Relaxed structures: HfPt8

One point defect at a time was put into HfPt8: Pt vacancy (next to 2 Hf and 10 Pt); Pt vacancy (next to 1 Hf and 11 Pt); O interstitial. The perfect cell has 27 atoms. Its lattice was held, and the atoms relaxed.

A neutral Pt vacancy (next to 2 Hf and 10 Pt) in HfPt8 (I4/mmm), 27-atom cell, relaxed in r2SCAN:
{"group": "Fmm2", "cell": {"a": 11.885, "b": 11.923, "c": 11.923}, "sites": [["Hf", "4a", 0, 0, 0.0009], ["Hf", "8d", 0.1642, 0, 0.497], ["Pt", "4a", 0, 0, 0.6629], ["Pt", "8c", 0, 0.1615, 0.4964], ["Pt", "8c", 0, 0.163, 0.169], ["Pt", "8c", 0, 0.1673, 0.8344], ["Pt", "8d", 0.163, 0, 0.168], ["Pt", "8d", 0.1675, 0, 0.8353], ["Pt", "16e", 0.163, 0.1624, 0.3343], ["Pt", "16e", 0.1666, 0.1657, 0.6658], ["Pt", "16e", 0.1667, 0.1648, 0.0002]]}

A neutral Pt vacancy (next to 2 Hf and 10 Pt) in HfPt8 (I4/mmm), 27-atom cell, relaxed in PBEsol:
{"group": "Fmm2", "cell": {"a": 11.827, "b": 11.849, "c": 11.849}, "sites": [["Hf", "4a", 0, 0, 0.0009], ["Hf", "8d", 0.1638, 0, 0.4968], ["Pt", "4a", 0, 0, 0.6632], ["Pt", "8c", 0, 0.1626, 0.4969], ["Pt", "8c", 0, 0.1632, 0.169], ["Pt", "8c", 0, 0.1671, 0.8342], ["Pt", "8d", 0.1633, 0, 0.1681], ["Pt", "8d", 0.1676, 0, 0.835], ["Pt", "16e", 0.1632, 0.1631, 0.334], ["Pt", "16e", 0.1666, 0.1658, 0.6659], ["Pt", "16e", 0.1668, 0.1649, 0.0002]]}

A neutral Pt vacancy (next to 1 Hf and 11 Pt) in HfPt8 (I4/mmm), 27-atom cell, relaxed in r2SCAN:
{"group": "Imm2", "cell": {"a": 8.431, "b": 11.885, "c": 8.431}, "sites": [["Hf", "2a", 0, 0, 0.9944], ["Hf", "4d", 0, 0.333, 0.0004], ["Pt", "2a", 0, 0, 0.3385], ["Pt", "4c", 0.1656, 0.5, 0.8367], ["Pt", "4c", 0.1691, 0.5, 0.1645], ["Pt", "4c", 0.1693, 0.5, 0.4986], ["Pt", "4d", 0, 0.3318, 0.6686], ["Pt", "4d", 0, 0.3331, 0.3311], ["Pt", "8e", 0.1613, 0.1635, 0.8321], ["Pt", "8e", 0.1648, 0.167, 0.1639], ["Pt", "8e", 0.1662, 0.1636, 0.5038]]}

A neutral Pt vacancy (next to 1 Hf and 11 Pt) in HfPt8 (I4/mmm), 27-atom cell, relaxed in PBEsol:
{"group": "Imm2", "cell": {"a": 8.379, "b": 11.827, "c": 8.379}, "sites": [["Hf", "2a", 0, 0, 0.9932], ["Hf", "4d", 0, 0.333, 0.0007], ["Pt", "2a", 0, 0, 0.3381], ["Pt", "4c", 0.1659, 0.5, 0.8368], ["Pt", "4c", 0.169, 0.5, 0.4987], ["Pt", "4c", 0.1691, 0.5, 0.1651], ["Pt", "4d", 0, 0.332, 0.6684], ["Pt", "4d", 0, 0.3329, 0.3317], ["Pt", "8e", 0.1623, 0.1643, 0.8319], ["Pt", "8e", 0.165, 0.1666, 0.1642], ["Pt", "8e", 0.1659, 0.1639, 0.5034]]}

A neutral O interstitial in HfPt8 (I4/mmm), 27-atom cell, relaxed in r2SCAN:
{"group": "Fmm2", "cell": {"a": 11.885, "b": 11.923, "c": 11.923}, "sites": [["Hf", "4a", 0, 0, 0.3387], ["Hf", "8d", 0.1723, 0, 0.8403], ["O", "4a", 0, 0, 0.8259], ["Pt", "4a", 0, 0, 0.0201], ["Pt", "4a", 0, 0, 0.654], ["Pt", "8c", 0, 0.1643, 0.5029], ["Pt", "8c", 0, 0.1651, 0.1751], ["Pt", "8c", 0, 0.1807, 0.8438], ["Pt", "8d", 0.1697, 0, 0.5023], ["Pt", "8d", 0.1698, 0, 0.1763], ["Pt", "16e", 0.165, 0.1656, 0.6745], ["Pt", "16e", 0.1663, 0.1657, 0.0062], ["Pt", "16e", 0.1694, 0.1635, 0.3393]]}
